Relaxed structures from a DFT study of CHNH2 adsorbed on Si-terminated TiSi(210) (axes b < c < a)

They can include metastable forms and reference structures, such as a clean host or a free molecule. Learned potentials proposed many of the starting structures, and made any amorphous part.

A slab (CH3NSi32Ti32), relaxed in rev-vdW-DF2 with the first 36 atoms held:
69
Lattice="10.9641 0 0 -4.5495 8.8918 0 0 0 25" pbc="T T F"
Si -0.157 1.901 6
Si 4.657 3.206 6
Si -2.432 6.347 6
Si 2.382 7.652 6
Ti 2.087 3.151 6.142
Ti 6.984 4.295 6.142
Ti -0.188 7.597 6.142
Ti 4.709 8.741 6.142
Ti 1.447 0.019 6.636
Ti 6.344 1.162 6.636
Ti -0.828 4.465 6.636
Ti 4.069 5.608 6.636
Si 3.774 1.107 6.778
Si 8.588 2.413 6.778
Si 1.499 5.553 6.778
Si 6.313 6.859 6.778
Si 8.401 0.67 8.426
Si 2.251 1.975 8.426
Si 6.126 5.116 8.426
Si -0.024 6.421 8.426
Ti -0.319 1.92 8.568
Ti 4.578 3.064 8.568
Ti -2.594 6.366 8.568
Ti 2.303 7.51 8.568
Ti 7.73 3.234 9.062
Ti 1.663 4.377 9.062
Ti 5.455 7.68 9.062
Ti -0.612 8.823 9.062
Si 6.182 1.181 9.204
Si -0.907 4.322 9.204
Si 3.907 5.627 9.204
Si -3.182 8.768 9.204
Si -0.155 0.744 10.852
Si 3.72 3.885 10.852
Si -2.43 5.19 10.852
Si 1.445 8.331 10.852
Ti 8.23 0.693 11.036
Ti 2.172 1.823 11.045
Ti 5.959 5.155 11.03
Ti -0.1 6.264 11.032
Ti 5.317 1.99 11.508
Ti -0.747 3.134 11.507
Ti 3.051 6.444 11.515
Ti -3.035 7.583 11.521
Si 7.623 3.136 11.607
Si 1.517 4.346 11.623
Si 5.34 7.588 11.645
Si -0.762 8.787 11.625
Ti -0.251 0.668 13.347
Ti 3.575 3.912 13.352
Si 6.138 3.865 13.41
Ti -2.566 5.097 13.388
Ti 1.327 8.353 13.353
Si 1.292 2.739 13.53
Si -0.957 7.184 13.479
Si 3.9 8.357 13.534
Ti 2.977 0.882 13.761
Ti 7.871 1.902 13.75
Ti 0.66 5.286 13.759
Ti 5.639 6.328 13.83
Si 5.264 1.824 14.207
Si -0.96 3.216 14.185
Si 2.955 6.273 14.189
Si -3.169 7.838 14.28
C 7.444 6.217 15.163
H -2.687 5.578 15.552
N 6.204 6.148 15.905
H 5.996 5.233 16.314
H 6.038 6.9 16.578

A slab (CH3NSi32Ti32), relaxed in rev-vdW-DF2 with the first 36 atoms held:
69
Lattice="10.9641 0 0 -4.5495 8.8918 0 0 0 25" pbc="T T F"
Si -0.157 1.901 6
Si 4.657 3.206 6
Si -2.432 6.347 6
Si 2.382 7.652 6
Ti 2.087 3.151 6.142
Ti 6.984 4.295 6.142
Ti -0.188 7.597 6.142
Ti 4.709 8.741 6.142
Ti 1.447 0.019 6.636
Ti 6.344 1.162 6.636
Ti -0.828 4.465 6.636
Ti 4.069 5.608 6.636
Si 3.774 1.107 6.778
Si 8.588 2.413 6.778
Si 1.499 5.553 6.778
Si 6.313 6.859 6.778
Si 8.401 0.67 8.426
Si 2.251 1.975 8.426
Si 6.126 5.116 8.426
Si -0.024 6.421 8.426
Ti -0.319 1.92 8.568
Ti 4.578 3.064 8.568
Ti -2.594 6.366 8.568
Ti 2.303 7.51 8.568
Ti 7.73 3.234 9.062
Ti 1.663 4.377 9.062
Ti 5.455 7.68 9.062
Ti -0.612 8.823 9.062
Si 6.182 1.181 9.204
Si -0.907 4.322 9.204
Si 3.907 5.627 9.204
Si -3.182 8.768 9.204
Si -0.155 0.744 10.852
Si 3.72 3.885 10.852
Si -2.43 5.19 10.852
Si 1.445 8.331 10.852
Ti 8.224 0.694 11.034
Ti 2.176 1.826 11.041
Ti 5.953 5.135 11.047
Ti -0.103 6.269 11.032
Ti 5.329 1.996 11.517
Ti -0.755 3.139 11.513
Ti 3.039 6.449 11.502
Ti -3.019 7.59 11.512
Si 7.621 3.139 11.641
Si 1.512 4.349 11.615
Si 5.358 7.572 11.608
Si -0.75 8.793 11.618
Ti -0.196 0.632 13.347
Ti 3.565 3.98 13.358
Ti -2.481 5.101 13.351
Si 3.949 8.332 13.439
Ti 1.358 8.448 13.385
Si 1.297 2.751 13.525
Si 6.181 3.944 13.497
Si -0.951 7.198 13.522
Ti 2.852 0.808 13.719
Ti 7.852 1.85 13.823
Ti 0.658 5.277 13.758
Ti 5.587 6.35 13.769
Si 5.035 1.968 14.238
Si -0.939 3.203 14.179
Si 2.957 6.311 14.191
Si -3.22 7.619 14.197
C 6.286 0.98 15.206
H 5.944 0.009 15.635
N 7.395 1.591 15.907
H 8.013 0.937 16.394
H 7.162 2.388 16.503

A slab (CH3NSi32Ti32), relaxed in rev-vdW-DF2 with the first 36 atoms held:
69
Lattice="10.9641 0 0 -4.5495 8.8918 0 0 0 25" pbc="T T F"
Si -0.157 1.901 6
Si 4.657 3.206 6
Si -2.432 6.347 6
Si 2.382 7.652 6
Ti 2.087 3.151 6.142
Ti 6.984 4.295 6.142
Ti -0.188 7.597 6.142
Ti 4.709 8.741 6.142
Ti 1.447 0.019 6.636
Ti 6.344 1.162 6.636
Ti -0.828 4.465 6.636
Ti 4.069 5.608 6.636
Si 3.774 1.107 6.778
Si 8.588 2.413 6.778
Si 1.499 5.553 6.778
Si 6.313 6.859 6.778
Si 8.401 0.67 8.426
Si 2.251 1.975 8.426
Si 6.126 5.116 8.426
Si -0.024 6.421 8.426
Ti -0.319 1.92 8.568
Ti 4.578 3.064 8.568
Ti -2.594 6.366 8.568
Ti 2.303 7.51 8.568
Ti 7.73 3.234 9.062
Ti 1.663 4.377 9.062
Ti 5.455 7.68 9.062
Ti -0.612 8.823 9.062
Si 6.182 1.181 9.204
Si -0.907 4.322 9.204
Si 3.907 5.627 9.204
Si -3.182 8.768 9.204
Si -0.155 0.744 10.852
Si 3.72 3.885 10.852
Si -2.43 5.19 10.852
Si 1.445 8.331 10.852
Ti 8.23 0.701 11.039
Ti 2.187 1.818 11.042
Ti 5.949 5.143 11.038
Ti -0.101 6.261 11.029
Ti 5.308 1.986 11.521
Ti -0.76 3.147 11.51
Ti 3.034 6.449 11.504
Ti -3.026 7.589 11.512
Si 7.606 3.136 11.63
Si 1.521 4.344 11.611
Si 5.341 7.582 11.617
Si -0.753 8.768 11.616
Ti 1.324 8.304 13.328
Ti -0.222 0.619 13.351
Si 1.235 2.721 13.437
Ti -2.5 5.084 13.353
Ti 3.553 3.853 13.468
Si 6.18 3.913 13.497
Si -0.977 7.162 13.52
Si 3.907 8.358 13.511
Ti 2.931 0.842 13.736
Ti 0.659 5.269 13.749
Ti 7.92 1.906 13.771
Ti 5.607 6.358 13.751
Si -0.941 3.212 14.208
Si 2.958 6.29 14.165
Si -3.21 7.639 14.202
Si 5.412 1.722 14.263
C 3.825 2.236 15.138
H 3.27 1.423 15.703
N 3.655 3.534 15.694
H 2.767 3.7 16.176
H 4.444 3.925 16.212
